Relaxed structures from a DFT study of these cases:
- HfCl4 adsorbed on a full inhibitor layer of HCOOH (bound by HCOOH → CHO2* + ½ H2; 6.7 per nm²) on bare Cu(111)
- the reaction [CHO2]* + HfCl4 → Cl* + [CHO2]HfCl3* at a full inhibitor layer of HCOOH (bound by HCOOH → CHO2* + ½ H2; 6.7 per nm²) on bare Cu(111)
- HfCl4 adsorbed on a full inhibitor layer of HCOOH (bound by HCOOH → CHO2* + ½ H2; 6.7 per nm²), less one molecule per cell, on bare Cu(111)

They can include metastable forms and reference structures, such as a clean host or a free molecule. Learned potentials proposed many of the starting structures, and made any amorphous part.

A slab (C10Cl4Cu108H10HfO20), relaxed in r2SCAN+rVV10 with the first 54 atoms held:
153
Lattice="13.0813 0 0 -6.5407 11.3288 0 0 0 27.5" pbc="T T F"
Cu 2.907 0 6
Cu 7.267 0 6
Cu 11.628 0 6
Cu 0.727 1.259 6
Cu 5.087 1.259 6
Cu 9.448 1.259 6
Cu -1.454 2.518 6
Cu 2.907 2.518 6
Cu 7.267 2.518 6
Cu 0.727 3.776 6
Cu 5.087 3.776 6
Cu 9.448 3.776 6
Cu -1.454 5.035 6
Cu 2.907 5.035 6
Cu 7.267 5.035 6
Cu -3.634 6.294 6
Cu 0.727 6.294 6
Cu 5.087 6.294 6
Cu -1.454 7.553 6
Cu 2.907 7.553 6
Cu 7.267 7.553 6
Cu -3.634 8.811 6
Cu 0.727 8.811 6
Cu 5.087 8.811 6
Cu -5.814 10.07 6
Cu -1.453 10.07 6
Cu 2.907 10.07 6
Cu 1.454 0 8.055
Cu 5.814 0 8.055
Cu 10.174 0 8.055
Cu -0.727 1.259 8.055
Cu 3.634 1.259 8.055
Cu 7.994 1.259 8.055
Cu 1.454 2.518 8.055
Cu 5.814 2.518 8.055
Cu 10.174 2.518 8.055
Cu -0.727 3.776 8.055
Cu 3.634 3.776 8.055
Cu 7.994 3.776 8.055
Cu -2.907 5.035 8.055
Cu 1.454 5.035 8.055
Cu 5.814 5.035 8.055
Cu -0.727 6.294 8.055
Cu 3.634 6.294 8.055
Cu 7.994 6.294 8.055
Cu -2.907 7.553 8.055
Cu 1.454 7.553 8.055
Cu 5.814 7.553 8.055
Cu -5.087 8.811 8.055
Cu -0.727 8.811 8.055
Cu 3.634 8.811 8.055
Cu -2.907 10.07 8.055
Cu 1.454 10.07 8.055
Cu 5.814 10.07 8.055
Cu 2.151 1.248 10.069
Cu 6.526 1.228 10.138
Cu 10.895 1.251 10.098
Cu -0.012 2.517 10.119
Cu 4.36 2.494 10.087
Cu 8.717 2.5 10.051
Cu -2.159 3.766 10.104
Cu 2.16 3.781 10.09
Cu 6.544 3.751 10.062
Cu 4.334 5.028 10.087
Cu 8.716 5.035 10.081
Cu -2.178 6.288 10.141
Cu 6.526 6.282 10.083
Cu 4.344 7.547 10.117
Cu 8.722 7.529 10.117
Cu -2.188 8.791 10.134
Cu 6.524 8.793 10.106
Cu -4.352 10.062 10.094
Cu 4.324 10.063 10.118
Cu -2.175 11.304 10.114
Cu 2.155 11.311 10.121
Cu 6.541 11.285 10.077
Cu 0.002 5.032 10.158
Cu 2.177 6.29 10.164
Cu -0.015 7.538 10.163
Cu 2.165 8.794 10.172
Cu -0.003 10.04 10.172
Cu 2.908 2.493 12.039
Cu 9.453 3.79 12.028
Cu 2.909 0.037 12.084
Cu 0.712 1.212 12.082
Cu 9.45 1.249 12.089
Cu 7.261 2.497 12.098
Cu 5.091 3.722 12.056
Cu 7.264 4.989 12.07
Cu 5.043 6.298 12.097
Cu 7.215 7.485 12.107
Cu -3.677 8.803 12.129
Cu 5.082 8.844 12.125
Cu -5.78 10.021 12.123
Cu 5.101 11.307 12.081
Cu 7.209 0.016 12.226
Cu 5.083 1.282 12.205
Cu 11.617 2.503 12.182
Cu 0.745 3.714 12.178
Cu -1.442 5.012 12.165
Cu 2.921 4.972 12.166
Cu 0.732 6.273 12.192
Cu 9.406 6.256 12.168
Cu 2.944 7.543 12.22
Cu -1.509 7.554 12.2
Cu 0.726 8.799 12.232
Cu -1.481 10.081 12.173
Cu 2.86 10.128 12.201
O 5.834 5.041 13.631
O 12.872 0.335 13.763
Cl 8.821 2.638 13.854
O -4.658 9.305 13.912
O 2.644 0.716 13.959
O 1.088 3.446 14.106
O 3.091 4.466 14.094
O -1.665 4.925 14.087
O 9.325 5.755 14.076
O 0.818 6.36 14.136
O 7.203 7.437 14.097
O -1.862 7.759 14.145
O 5.04 9.047 14.082
O -1.772 9.995 14.109
O 2.704 10.623 14.149
O 11.654 2.161 14.174
O 3.475 7.439 14.153
O 0.825 8.604 14.2
C 12.298 1.175 14.545
O 4.729 1.317 14.471
O 7.274 0.277 14.569
C -2.726 5.293 14.639
C 7.811 8.407 14.577
C 2.107 3.919 14.663
C 0.85 7.462 14.727
C 4.278 8.251 14.678
C -1.889 8.889 14.688
C 3.554 0.907 14.777
C 5.828 4.54 14.797
C 1.804 10.991 14.918
O 6.251 3.391 15.027
H 12.393 0.975 15.621
H 5.438 5.152 15.618
H -2.77 5.191 15.733
H 7.832 8.516 15.671
H 3.335 0.75 15.841
H 2.166 3.827 15.757
H 0.896 7.429 15.825
H 4.316 8.26 15.779
H -2.024 8.919 15.778
H 1.94 10.803 15.991
Hf 6.199 1.55 16.073
Cl 8.218 2.112 17.157
Cl -0.771 10.842 17.23
Cl 4.571 2.657 17.434

A slab (C10Cl4Cu108H10HfO20), relaxed in r2SCAN+rVV10 with the first 54 atoms held:
153
Lattice="13.0813 0 0 -6.5407 11.3288 0 0 0 27.5" pbc="T T F"
Cu 2.907 0 6
Cu 7.267 0 6
Cu 11.628 0 6
Cu 0.727 1.259 6
Cu 5.087 1.259 6
Cu 9.448 1.259 6
Cu -1.454 2.518 6
Cu 2.907 2.518 6
Cu 7.267 2.518 6
Cu 0.727 3.776 6
Cu 5.087 3.776 6
Cu 9.448 3.776 6
Cu -1.454 5.035 6
Cu 2.907 5.035 6
Cu 7.267 5.035 6
Cu -3.634 6.294 6
Cu 0.727 6.294 6
Cu 5.087 6.294 6
Cu -1.454 7.553 6
Cu 2.907 7.553 6
Cu 7.267 7.553 6
Cu -3.634 8.811 6
Cu 0.727 8.811 6
Cu 5.087 8.811 6
Cu -5.814 10.07 6
Cu -1.453 10.07 6
Cu 2.907 10.07 6
Cu 1.454 0 8.055
Cu 5.814 0 8.055
Cu 10.174 0 8.055
Cu -0.727 1.259 8.055
Cu 3.634 1.259 8.055
Cu 7.994 1.259 8.055
Cu 1.454 2.518 8.055
Cu 5.814 2.518 8.055
Cu 10.174 2.518 8.055
Cu -0.727 3.776 8.055
Cu 3.634 3.776 8.055
Cu 7.994 3.776 8.055
Cu -2.907 5.035 8.055
Cu 1.454 5.035 8.055
Cu 5.814 5.035 8.055
Cu -0.727 6.294 8.055
Cu 3.634 6.294 8.055
Cu 7.994 6.294 8.055
Cu -2.907 7.553 8.055
Cu 1.454 7.553 8.055
Cu 5.814 7.553 8.055
Cu -5.087 8.811 8.055
Cu -0.727 8.811 8.055
Cu 3.634 8.811 8.055
Cu -2.907 10.07 8.055
Cu 1.454 10.07 8.055
Cu 5.814 10.07 8.055
Cu 8.707 2.51 10.046
Cu 2.185 1.242 10.087
Cu 6.526 1.228 10.128
Cu 10.876 1.244 10.061
Cu 0.001 2.49 10.086
Cu 4.368 2.503 10.107
Cu 2.163 3.759 10.087
Cu 6.543 3.762 10.081
Cu 10.894 3.784 10.066
Cu -0.012 5.011 10.139
Cu 4.353 5.024 10.111
Cu 8.706 5.046 10.096
Cu 2.172 6.262 10.111
Cu 6.519 6.298 10.114
Cu 8.715 7.535 10.145
Cu 4.357 7.552 10.092
Cu 2.165 8.786 10.122
Cu 6.531 8.81 10.132
Cu 0 10.014 10.137
Cu -4.363 10.051 10.128
Cu 4.34 10.063 10.108
Cu -2.164 11.286 10.105
Cu 2.17 11.312 10.086
Cu 6.522 11.306 10.082
Cu -2.186 6.288 10.151
Cu -0.017 7.522 10.155
Cu -2.206 8.779 10.154
Cu 11.607 2.503 12.033
Cu 9.441 3.783 12.04
Cu 11.561 0.057 12.1
Cu 0.735 1.218 12.094
Cu 9.43 1.278 12.071
Cu 2.923 2.509 12.087
Cu 7.267 2.489 12.104
Cu 5.123 3.732 12.119
Cu 2.889 4.953 12.127
Cu 7.269 5.059 12.096
Cu 5.03 6.319 12.137
Cu 2.917 7.509 12.104
Cu 5.056 8.888 12.141
Cu -1.427 10.014 12.149
Cu 2.892 10.065 12.133
Cu -3.611 11.311 12.087
Cu 0.698 11.304 12.122
Cu 5.129 1.248 12.179
Cu 0.685 3.662 12.154
Cu -1.46 4.974 12.163
Cu 0.734 6.194 12.155
Cu 9.423 6.265 12.195
Cu -1.47 7.511 12.21
Cu 7.204 7.565 12.151
Cu 0.774 8.709 12.224
Cu -3.698 8.811 12.206
Cu 7.232 10.112 12.154
O 3.698 0.906 13.74
O 6.037 4.641 13.708
O 1.816 10.926 13.753
O 0.675 0.028 13.931
Cl 8.842 2.654 13.918
O 3.023 3.923 13.898
O 4.03 6.861 13.914
O 11.565 0.482 14.066
O 0.903 3.218 14.108
O -1.678 4.771 14.088
O 9.434 5.86 14.132
O 1.026 6.127 14.094
O 7.177 7.548 14.116
O 4.765 8.967 14.128
O -1.388 9.914 14.094
O -1.47 7.678 14.184
O 1.294 8.354 14.165
O -4.093 8.875 14.161
C 12.689 0.307 14.572
C 2.013 3.55 14.575
C 4.397 7.872 14.593
C -2.667 5.279 14.669
C 1.212 7.211 14.689
C 8.077 8.196 14.701
C -1.448 8.816 14.705
C 3.579 0.445 14.923
C 6.211 4.123 14.859
C 1.453 11.21 14.932
H -3.763 11.047 15.089
O 6.966 0.546 15.171
O 5.772 2.999 15.154
H 6.778 4.716 15.589
H 12.784 0.413 15.662
H 2.158 3.488 15.664
H 4.364 7.761 15.687
H -2.688 5.193 15.765
H 1.325 7.16 15.783
H 8.064 8.177 15.801
H -1.468 8.873 15.804
H 2.091 10.86 15.753
O 4.273 0.796 15.892
Hf 6.001 1.592 16.804
Cl 8.054 2.678 17.325
Cl 4.581 2.929 18.144
Cl -0.242 10.975 18.124

A slab (C10Cu108H10O20), relaxed in r2SCAN+rVV10 with the first 54 atoms held:
148
Lattice="13.0813 0 0 -6.5407 11.3288 0 0 0 22.5" pbc="T T F"
Cu 2.907 0 6
Cu 7.267 0 6
Cu 11.628 0 6
Cu 0.727 1.259 6
Cu 5.087 1.259 6
Cu 9.448 1.259 6
Cu -1.454 2.518 6
Cu 2.907 2.518 6
Cu 7.267 2.518 6
Cu 0.727 3.776 6
Cu 5.087 3.776 6
Cu 9.448 3.776 6
Cu -1.454 5.035 6
Cu 2.907 5.035 6
Cu 7.267 5.035 6
Cu -3.634 6.294 6
Cu 0.727 6.294 6
Cu 5.087 6.294 6
Cu -1.454 7.553 6
Cu 2.907 7.553 6
Cu 7.267 7.553 6
Cu -3.634 8.811 6
Cu 0.727 8.811 6
Cu 5.087 8.811 6
Cu -5.814 10.07 6
Cu -1.453 10.07 6
Cu 2.907 10.07 6
Cu 1.454 0 8.056
Cu 5.814 0 8.056
Cu 10.174 0 8.056
Cu -0.727 1.259 8.056
Cu 3.634 1.259 8.056
Cu 7.994 1.259 8.056
Cu 1.454 2.518 8.056
Cu 5.814 2.518 8.056
Cu 10.174 2.518 8.056
Cu -0.727 3.776 8.056
Cu 3.634 3.776 8.056
Cu 7.994 3.776 8.056
Cu -2.907 5.035 8.056
Cu 1.454 5.035 8.056
Cu 5.814 5.035 8.056
Cu -0.727 6.294 8.056
Cu 3.634 6.294 8.056
Cu 7.994 6.294 8.056
Cu -2.907 7.553 8.056
Cu 1.454 7.553 8.056
Cu 5.814 7.553 8.056
Cu -5.087 8.811 8.056
Cu -0.727 8.811 8.056
Cu 3.634 8.811 8.056
Cu -2.907 10.07 8.056
Cu 1.454 10.07 8.056
Cu 5.814 10.07 8.056
Cu 2.178 1.238 10.094
Cu 6.537 1.238 10.126
Cu 10.881 1.244 10.077
Cu 0.011 2.491 10.107
Cu 4.364 2.521 10.092
Cu 8.713 2.497 10.082
Cu 6.541 3.749 10.088
Cu -2.173 3.785 10.072
Cu 2.165 3.754 10.104
Cu 4.345 5.029 10.116
Cu 8.695 5.041 10.1
Cu 2.162 6.266 10.123
Cu 6.517 6.285 10.122
Cu 8.715 7.526 10.149
Cu 4.351 7.552 10.089
Cu 2.173 8.791 10.109
Cu 6.527 8.784 10.097
Cu -4.344 10.047 10.102
Cu -0.006 10.033 10.13
Cu 4.354 10.075 10.108
Cu -2.172 11.302 10.094
Cu 2.164 11.307 10.08
Cu 6.525 11.315 10.08
Cu -0.014 5.018 10.16
Cu -2.188 6.286 10.17
Cu -0.024 7.526 10.153
Cu -2.203 8.779 10.15
Cu 9.438 3.746 12.039
Cu 11.625 0.059 12.135
Cu 0.747 1.199 12.131
Cu 5.153 1.282 12.117
Cu 9.464 1.28 12.114
Cu 2.923 2.511 12.093
Cu 7.312 2.494 12.147
Cu 11.594 2.51 12.056
Cu 5.113 3.782 12.128
Cu 2.886 4.963 12.143
Cu 7.232 5.026 12.119
Cu 5.031 6.332 12.135
Cu 2.918 7.527 12.105
Cu 5.08 8.903 12.129
Cu -1.444 10.044 12.125
Cu 2.913 10.063 12.113
Cu 7.254 10.061 12.052
Cu -3.641 11.251 12.106
Cu 0.695 3.684 12.163
Cu -1.476 4.973 12.195
Cu 0.715 6.236 12.186
Cu 9.401 6.227 12.204
Cu -1.493 7.531 12.235
Cu 7.203 7.537 12.153
Cu -3.703 8.784 12.204
Cu 0.764 8.759 12.163
Cu 0.683 11.295 12.152
O 8.668 0.021 13.529
O 3.679 1.162 13.485
O 6.112 4.494 13.844
O 4.051 6.939 13.887
O 2.991 4.312 14.011
O 0.805 0.56 14.05
O 11.644 0.59 14.08
O 7.408 2.69 14.136
O 0.912 3.46 14.104
O -1.713 4.769 14.133
O 9.363 5.792 14.146
O 0.944 6.35 14.138
O 7.168 7.576 14.119
O 1.352 8.556 14.057
O -4.171 8.995 14.145
O 4.785 9.043 14.124
O -1.48 10.075 14.062
O -1.514 7.831 14.2
C -0.311 0.576 14.634
C 6.722 3.634 14.569
C 1.986 3.854 14.617
C 4.426 7.939 14.577
C -2.726 5.244 14.696
C 1.208 7.453 14.657
C 8.016 8.299 14.691
C -1.506 8.988 14.69
C 3.808 1.161 14.824
C 2.065 11.287 14.88
H 3.172 0.397 15.292
H 3.074 11.324 15.315
O 4.516 1.924 15.421
O 1.047 11.196 15.499
H -0.294 0.575 15.734
H 2.077 3.769 15.709
H 6.633 3.761 15.654
H 1.335 7.476 15.75
H 4.41 7.807 15.668
H -2.761 5.16 15.792
H 7.967 8.34 15.79
H -1.516 9.065 15.787

A slab (C9Cl4Cu108H9HfO18), relaxed in r2SCAN+rVV10 with the first 54 atoms held:
149
Lattice="13.0813 0 0 -6.5407 11.3288 0 0 0 25" pbc="T T F"
Cu 2.907 0 6
Cu 7.267 0 6
Cu 11.628 0 6
Cu 0.727 1.259 6
Cu 5.087 1.259 6
Cu 9.448 1.259 6
Cu -1.454 2.518 6
Cu 2.907 2.518 6
Cu 7.267 2.518 6
Cu 0.727 3.776 6
Cu 5.087 3.776 6
Cu 9.448 3.776 6
Cu -1.454 5.035 6
Cu 2.907 5.035 6
Cu 7.267 5.035 6
Cu -3.634 6.294 6
Cu 0.727 6.294 6
Cu 5.087 6.294 6
Cu -1.454 7.553 6
Cu 2.907 7.553 6
Cu 7.267 7.553 6
Cu -3.634 8.811 6
Cu 0.727 8.811 6
Cu 5.087 8.811 6
Cu -5.814 10.07 6
Cu -1.453 10.07 6
Cu 2.907 10.07 6
Cu 1.454 0 8.056
Cu 5.814 0 8.056
Cu 10.174 0 8.056
Cu -0.727 1.259 8.056
Cu 3.634 1.259 8.056
Cu 7.994 1.259 8.056
Cu 1.454 2.518 8.056
Cu 5.814 2.518 8.056
Cu 10.174 2.518 8.056
Cu -0.727 3.776 8.056
Cu 3.634 3.776 8.056
Cu 7.994 3.776 8.056
Cu -2.907 5.035 8.056
Cu 1.454 5.035 8.056
Cu 5.814 5.035 8.056
Cu -0.727 6.294 8.056
Cu 3.634 6.294 8.056
Cu 7.994 6.294 8.056
Cu -2.907 7.553 8.056
Cu 1.454 7.553 8.056
Cu 5.814 7.553 8.056
Cu -5.087 8.811 8.056
Cu -0.727 8.811 8.056
Cu 3.634 8.811 8.056
Cu -2.907 10.07 8.056
Cu 1.454 10.07 8.056
Cu 5.814 10.07 8.056
Cu 2.135 1.247 10.103
Cu 6.526 1.225 10.095
Cu 10.89 1.242 10.102
Cu -0.028 2.514 10.127
Cu 4.332 2.481 10.075
Cu 8.731 2.512 10.099
Cu 2.164 3.754 10.123
Cu 6.533 3.755 10.052
Cu 10.9 3.775 10.116
Cu 4.326 5.032 10.085
Cu 8.695 5.024 10.085
Cu -2.178 6.282 10.128
Cu 6.524 6.294 10.096
Cu 4.345 7.548 10.123
Cu 8.714 7.518 10.098
Cu -2.169 8.79 10.097
Cu 2.159 8.762 10.119
Cu 6.532 8.791 10.123
Cu -4.359 10.065 10.077
Cu 4.366 10.059 10.086
Cu -2.18 11.304 10.108
Cu 2.165 11.311 10.075
Cu 6.542 11.289 10.103
Cu 0.003 5.025 10.16
Cu 2.172 6.274 10.172
Cu -0.018 7.527 10.163
Cu 0 10.041 10.151
Cu 5.064 3.71 12.008
Cu -3.645 8.792 12.045
Cu 2.912 10.07 12.042
Cu 0.664 1.221 12.133
Cu 9.419 1.242 12.12
Cu 5.134 1.27 12.15
Cu 2.914 2.444 12.124
Cu 7.254 2.509 12.074
Cu 11.524 2.526 12.145
Cu 9.371 3.769 12.122
Cu 7.201 4.979 12.077
Cu 5.048 6.29 12.103
Cu 9.396 6.251 12.127
Cu 7.26 7.509 12.145
Cu 5.094 8.844 12.146
Cu -5.759 10.028 12.138
Cu -3.636 11.323 12.092
Cu 0.725 11.321 12.148
Cu 5.078 11.304 12.115
Cu 0.719 3.711 12.176
Cu -1.435 5.027 12.167
Cu 2.919 4.954 12.18
Cu 0.733 6.289 12.205
Cu 2.949 7.539 12.219
Cu -1.518 7.553 12.195
Cu 0.748 8.815 12.194
Cu -1.471 10.082 12.153
O 5.998 5.288 13.728
O 9.246 4.971 13.833
O -0.323 0.594 13.863
O 2.91 1.165 13.906
O -4.982 9.703 13.983
O 11.275 2.25 14.122
O 0.972 3.535 14.119
O 3.023 4.466 14.107
O -1.616 5.006 14.135
O 0.773 6.474 14.144
O 7.466 7.553 14.126
O -2.09 7.8 14.116
O 4.965 9.098 14.115
O -1.857 10.032 14.09
Cl 8.129 0.685 14.248
O 3.444 7.447 14.164
O 0.809 8.723 14.151
O 5.048 1.426 14.469
C 12.036 1.372 14.568
C -2.776 4.961 14.562
C 7.814 8.648 14.618
C 3.846 1.099 14.735
C 2.006 3.976 14.673
C 0.814 7.592 14.706
C 4.217 8.276 14.702
C -2.05 8.933 14.662
O 6.666 3.505 14.841
C 6.003 4.575 14.761
H 5.396 4.894 15.616
H 10.14 4.904 15.645
H 12.084 1.232 15.656
H 7.898 8.702 15.714
H 3.612 0.766 15.752
H 2.046 3.912 15.77
H 0.851 7.591 15.805
H 4.245 8.283 15.802
H -2.203 8.967 15.75
Hf 6.587 1.763 16.054
Cl -0.348 10.944 16.959
Cl 8.543 2.411 17.183
Cl 4.948 2.855 17.371

A slab (C9Cl4Cu108H9HfO18), relaxed in r2SCAN+rVV10 with the first 54 atoms held:
149
Lattice="13.0813 0 0 -6.5407 11.3288 0 0 0 25" pbc="T T F"
Cu 2.907 0 6
Cu 7.267 0 6
Cu 11.628 0 6
Cu 0.727 1.259 6
Cu 5.087 1.259 6
Cu 9.448 1.259 6
Cu -1.454 2.518 6
Cu 2.907 2.518 6
Cu 7.267 2.518 6
Cu 0.727 3.776 6
Cu 5.087 3.776 6
Cu 9.448 3.776 6
Cu -1.454 5.035 6
Cu 2.907 5.035 6
Cu 7.267 5.035 6
Cu -3.634 6.294 6
Cu 0.727 6.294 6
Cu 5.087 6.294 6
Cu -1.454 7.553 6
Cu 2.907 7.553 6
Cu 7.267 7.553 6
Cu -3.634 8.811 6
Cu 0.727 8.811 6
Cu 5.087 8.811 6
Cu -5.814 10.07 6
Cu -1.453 10.07 6
Cu 2.907 10.07 6
Cu 1.454 0 8.056
Cu 5.814 0 8.056
Cu 10.174 0 8.056
Cu -0.727 1.259 8.056
Cu 3.634 1.259 8.056
Cu 7.994 1.259 8.056
Cu 1.454 2.518 8.056
Cu 5.814 2.518 8.056
Cu 10.174 2.518 8.056
Cu -0.727 3.776 8.056
Cu 3.634 3.776 8.056
Cu 7.994 3.776 8.056
Cu -2.907 5.035 8.056
Cu 1.454 5.035 8.056
Cu 5.814 5.035 8.056
Cu -0.727 6.294 8.056
Cu 3.634 6.294 8.056
Cu 7.994 6.294 8.056
Cu -2.907 7.553 8.056
Cu 1.454 7.553 8.056
Cu 5.814 7.553 8.056
Cu -5.087 8.811 8.056
Cu -0.727 8.811 8.056
Cu 3.634 8.811 8.056
Cu -2.907 10.07 8.056
Cu 1.454 10.07 8.056
Cu 5.814 10.07 8.056
Cu 2.136 1.25 10.101
Cu 6.534 1.228 10.09
Cu 10.896 1.245 10.102
Cu -0.023 2.517 10.129
Cu 4.334 2.488 10.078
Cu 8.728 2.511 10.093
Cu 6.539 3.746 10.068
Cu -2.179 3.776 10.12
Cu 2.163 3.758 10.125
Cu 4.324 5.022 10.085
Cu 8.697 5.026 10.084
Cu -2.176 6.284 10.134
Cu 6.527 6.287 10.096
Cu 4.329 7.525 10.086
Cu 8.716 7.522 10.118
Cu -2.181 8.791 10.117
Cu 2.165 8.787 10.148
Cu 6.548 8.79 10.079
Cu -0.004 10.041 10.15
Cu -4.348 10.067 10.08
Cu 4.347 10.071 10.08
Cu -2.178 11.307 10.105
Cu 2.177 11.291 10.112
Cu 6.541 11.295 10.091
Cu 0 5.029 10.164
Cu 2.166 6.281 10.174
Cu -0.019 7.535 10.167
Cu 5.069 3.71 12.025
Cu 5.112 8.795 12.015
Cu 2.897 0.003 12.088
Cu 0.668 1.219 12.137
Cu 5.126 1.273 12.128
Cu 9.443 1.26 12.097
Cu 2.913 2.452 12.127
Cu 7.265 2.496 12.104
Cu 9.381 3.781 12.115
Cu 7.209 4.976 12.086
Cu 5.031 6.296 12.087
Cu 9.381 6.261 12.131
Cu -3.673 8.8 12.095
Cu 7.291 10.025 12.103
Cu 0.722 11.313 12.14
Cu 5.113 11.281 12.11
Cu 11.541 2.524 12.15
Cu 0.718 3.715 12.181
Cu -1.44 5.034 12.175
Cu 2.911 4.961 12.18
Cu 0.731 6.299 12.208
Cu 2.948 7.54 12.209
Cu 7.222 7.511 12.157
Cu -1.531 7.563 12.207
Cu 0.732 8.821 12.199
Cu -1.479 10.095 12.153
Cu 2.953 10.073 12.163
O 5.892 5.291 13.673
O 9.229 5.047 13.844
O 12.739 0.528 13.893
O 2.882 1.191 13.897
O -4.817 9.607 13.916
O 11.286 2.22 14.114
O 0.963 3.548 14.124
O 2.995 4.52 14.117
O -1.633 5.012 14.145
O 3.559 7.727 14.129
O -2.077 7.845 14.135
O 3.595 9.977 14.06
O -1.826 10.077 14.09
Cl 7.99 1.005 14.173
O 0.802 6.478 14.153
O 7.194 7.654 14.169
O 0.78 8.726 14.159
O 4.985 1.542 14.53
C 12.011 1.32 14.578
C -2.794 4.992 14.571
C 7.752 8.676 14.612
C 3.68 8.867 14.647
C 1.984 4.015 14.681
C 0.8 7.597 14.715
C -2.02 8.983 14.672
C 3.8 1.145 14.751
C 5.868 4.711 14.789
O 6.564 3.692 15.018
H 5.209 5.11 15.568
H 3.554 0.761 15.748
H 12.023 1.18 15.667
H 10.121 4.911 15.653
H 7.816 8.791 15.705
H 3.885 8.901 15.728
H 2.018 3.96 15.779
H 0.818 7.596 15.815
H -2.159 9.027 15.762
Hf 6.492 1.901 16.126
Cl -0.312 11.024 16.939
Cl 8.467 2.511 17.248
Cl 4.812 2.886 17.466

A slab (C9Cl4Cu108H9HfO18), relaxed in r2SCAN+rVV10 with the first 54 atoms held:
149
Lattice="13.0813 0 0 -6.5407 11.3288 0 0 0 25" pbc="T T F"
Cu 2.907 0 6
Cu 7.267 0 6
Cu 11.628 0 6
Cu 0.727 1.259 6
Cu 5.087 1.259 6
Cu 9.448 1.259 6
Cu -1.454 2.518 6
Cu 2.907 2.518 6
Cu 7.267 2.518 6
Cu 0.727 3.776 6
Cu 5.087 3.776 6
Cu 9.448 3.776 6
Cu -1.454 5.035 6
Cu 2.907 5.035 6
Cu 7.267 5.035 6
Cu -3.634 6.294 6
Cu 0.727 6.294 6
Cu 5.087 6.294 6
Cu -1.454 7.553 6
Cu 2.907 7.553 6
Cu 7.267 7.553 6
Cu -3.634 8.811 6
Cu 0.727 8.811 6
Cu 5.087 8.811 6
Cu -5.814 10.07 6
Cu -1.453 10.07 6
Cu 2.907 10.07 6
Cu 1.454 0 8.056
Cu 5.814 0 8.056
Cu 10.174 0 8.056
Cu -0.727 1.259 8.056
Cu 3.634 1.259 8.056
Cu 7.994 1.259 8.056
Cu 1.454 2.518 8.056
Cu 5.814 2.518 8.056
Cu 10.174 2.518 8.056
Cu -0.727 3.776 8.056
Cu 3.634 3.776 8.056
Cu 7.994 3.776 8.056
Cu -2.907 5.035 8.056
Cu 1.454 5.035 8.056
Cu 5.814 5.035 8.056
Cu -0.727 6.294 8.056
Cu 3.634 6.294 8.056
Cu 7.994 6.294 8.056
Cu -2.907 7.553 8.056
Cu 1.454 7.553 8.056
Cu 5.814 7.553 8.056
Cu -5.087 8.811 8.056
Cu -0.727 8.811 8.056
Cu 3.634 8.811 8.056
Cu -2.907 10.07 8.056
Cu 1.454 10.07 8.056
Cu 5.814 10.07 8.056
Cu 2.183 1.238 10.12
Cu 6.526 1.234 10.11
Cu 10.879 1.239 10.075
Cu -0.011 2.501 10.097
Cu 4.357 2.5 10.087
Cu 8.711 2.495 10.08
Cu -2.171 3.767 10.093
Cu 2.153 3.759 10.09
Cu 6.53 3.763 10.065
Cu 4.347 5.031 10.116
Cu 8.714 5.04 10.077
Cu 2.158 6.255 10.095
Cu 6.521 6.276 10.099
Cu -4.344 7.543 10.124
Cu 4.367 7.532 10.089
Cu 2.151 8.795 10.081
Cu 6.525 8.813 10.105
Cu -0.016 10.031 10.146
Cu 4.35 10.04 10.105
Cu -2.186 11.294 10.147
Cu 2.16 11.301 10.071
Cu 6.543 11.308 10.085
Cu -0.019 5.022 10.162
Cu -2.186 6.287 10.153
Cu -0.022 7.526 10.153
Cu -2.202 8.791 10.166
Cu -4.353 10.064 10.161
Cu 9.432 3.744 12.046
Cu 2.909 7.516 12.022
Cu 0.735 1.226 12.095
Cu 9.407 1.248 12.108
Cu 5.113 1.274 12.133
Cu 2.915 2.525 12.093
Cu 7.291 2.529 12.087
Cu 11.549 2.498 12.106
Cu 0.686 3.705 12.148
Cu 5.098 3.77 12.082
Cu 2.918 5.004 12.137
Cu 7.267 5.043 12.087
Cu 7.232 7.534 12.06
Cu 2.899 10.05 12.091
Cu 7.214 10.059 12.145
Cu 0.705 11.32 12.123
Cu 5.044 11.291 12.059
Cu 2.906 0.035 12.221
Cu -1.483 4.984 12.188
Cu 0.746 6.231 12.188
Cu 5.086 6.283 12.193
Cu 9.393 6.254 12.185
Cu -1.47 7.513 12.206
Cu -3.701 8.793 12.225
Cu 0.771 8.765 12.186
Cu 5.042 8.79 12.179
Cu -1.449 10.041 12.187
O 12.207 1.328 13.662
O 6.659 3.781 13.723
O 3.063 3.833 13.875
Cl 8.647 0.08 14.078
O 5.066 1.438 14.083
O 0.869 3.442 14.124
O -1.777 4.783 14.111
O 9.278 5.768 14.101
O 1.25 6.278 14.112
O 1.332 8.522 14.093
O 4.691 8.636 14.121
O -1.355 9.918 14.135
O 7.188 10.144 14.106
O 3.01 0.529 14.157
O 5.047 6.412 14.178
O -1.449 7.673 14.162
O -4.091 8.802 14.173
C 2.009 3.653 14.573
C 4.063 0.98 14.682
C -2.809 5.232 14.665
C 1.388 7.401 14.657
C 4.829 7.533 14.708
C -1.416 8.803 14.708
C -4.998 9.492 14.7
C 11.793 1.273 14.856
C 7.063 3.474 14.878
O 8.177 2.931 15.084
O 10.779 1.899 15.247
H 12.343 0.626 15.549
H 2.14 3.668 15.664
H 6.404 3.703 15.723
H 1.588 7.407 15.74
H 4.104 0.994 15.78
H -2.862 5.131 15.758
H 4.746 7.553 15.805
H -1.428 8.82 15.807
H -5.017 9.52 15.799
Hf 9.047 1.488 16.397
Cl 6.863 0.855 17.052
Cl 3.598 10.875 17.201
Cl 9.567 3.072 18.027
